Relaxed structures: PbZrO3/PbSnO3 on SrZrO3(001)

Each layer is strained to the substrate's lattice, and an alloy is one ordered cell. In a superlattice, the layers' middles were held while the interfaces relaxed.

Bulk PbZrO3, strained in its (001) plane, started from a⁻a⁻c⁻ tilts (PbZrO3), relaxed in r2SCAN:
{"group": "C2/c", "cell": {"a": 10.141, "b": 5.812, "c": 5.812, "beta": 124.57}, "sites": [["O", "4e", 0, 0.303, 0.25], ["O", "8f", 0.2285, 0.0467, 0.1823], ["Pb", "4e", 0, 0.2605, 0.75], ["Zr", "4d", 0.25, 0.25, 0.5]]}

A superlattice of the two layers (72 O, 24 Pb, 11 Sn and 13 Zr atoms), relaxed in r2SCAN:
120
Lattice="5.812 0 0 0 5.812 0 0 0 49.1318" pbc="T T T"
O 4.226 1.3 0.214
O 4.494 4.242 0.201
Pb 2.98 0.192 2.007
O 2.598 2.792 2.022
Pb 5.749 3.117 2.004
O 0.343 5.658 1.999
O 4.295 1.373 3.72
O 4.432 4.28 3.718
Sn 5.811 0.021 4.021
Sn 2.912 2.924 4.032
O 1.457 1.436 4.332
O 1.453 4.347 4.334
Pb 2.817 0.129 6.027
O 3.288 2.803 6.038
Pb 0.087 3.045 6.026
O 5.434 5.7 6.035
O 1.453 1.453 7.712
O 1.453 4.359 7.712
Sn 0 0 8.047
Sn 2.906 2.906 8.047
O 4.359 1.453 8.382
O 4.359 4.359 8.382
Pb 2.998 0.001 10.059
O 2.513 2.905 10.059
Pb 5.72 2.907 10.059
O 0.393 5.811 10.059
O 4.359 1.453 11.736
O 4.359 4.359 11.736
Sn 0 0 12.07
Sn 2.906 2.906 12.07
O 1.453 1.453 12.405
O 1.453 4.359 12.405
O 5.419 0.001 14.082
Pb 0.092 2.905 14.082
O 3.299 2.907 14.082
Pb 2.814 5.811 14.082
O 1.456 1.461 15.771
O 1.45 4.368 15.771
Sn 2.912 2.902 16.088
Sn 5.806 5.807 16.088
O 4.404 1.513 16.408
O 4.313 4.419 16.408
O 0.358 0.152 18.105
Pb 5.738 2.733 18.112
O 2.546 3.056 18.104
Pb 2.98 5.641 18.112
O 4.399 1.518 19.835
O 4.318 4.425 19.834
Sn 2.904 2.892 20.119
Sn 0 5.798 20.12
O 1.398 1.53 20.413
O 1.506 4.435 20.413
O 5.525 0.136 22.142
Pb 0.061 2.697 22.119
O 3.192 3.045 22.141
Pb 2.845 5.601 22.119
O 1.205 1.717 23.999
O 1.703 4.624 24
Zr 2.911 2.859 24.231
Zr 5.806 5.766 24.231
O 4.18 1.284 24.506
O 4.539 4.189 24.506
O 0.395 0.104 26.291
Pb 5.81 2.72 26.282
O 2.512 3.015 26.291
Pb 2.904 5.622 26.282
O 4.16 1.259 28.084
O 4.56 4.164 28.082
Zr 2.914 2.888 28.371
Zr 5.803 5.795 28.37
O 1.225 1.684 28.644
O 1.682 4.591 28.644
Pb 2.88 0.038 30.435
O 3.287 2.888 30.442
Pb 0.025 2.951 30.435
O 5.432 5.786 30.442
O 1.228 1.676 32.227
O 1.678 4.582 32.227
Zr 0 0 32.515
Zr 2.906 2.906 32.515
O 4.134 1.23 32.803
O 4.584 4.136 32.803
O 0.392 0.052 34.592
Pb 5.793 2.816 34.592
O 2.514 2.958 34.592
Pb 2.925 5.722 34.592
O 4.134 1.23 36.381
O 4.584 4.136 36.381
Zr 0 0 36.669
Zr 2.906 2.906 36.669
O 1.228 1.676 36.957
O 1.678 4.582 36.957
Pb 2.887 0.09 38.746
O 3.298 2.854 38.746
Pb 0.019 2.996 38.746
O 5.42 5.76 38.746
O 1.236 1.665 40.517
O 1.663 4.566 40.555
Zr 2.914 2.931 40.81
Zr 5.809 5.811 40.817
O 4.131 1.226 41.08
O 4.59 4.127 41.096
O 0.343 0.131 42.902
Pb 2.922 0.11 42.897
Pb 0.01 2.795 42.895
O 2.534 2.766 42.891
O 4.1 1.197 44.728
O 4.598 4.111 44.715
Zr 2.908 2.951 44.961
Zr 0 5.809 44.984
O 1.648 4.554 45.214
O 1.226 1.67 45.263
Pb 2.916 0.226 47.045
O 3.262 2.768 47.031
Pb 0.041 2.979 47.046
O 5.424 5.797 47.047
O 1.338 1.54 48.801
O 1.514 4.452 48.812
Sn 5.81 0.024 49.078
Zr 2.889 2.961 49.09
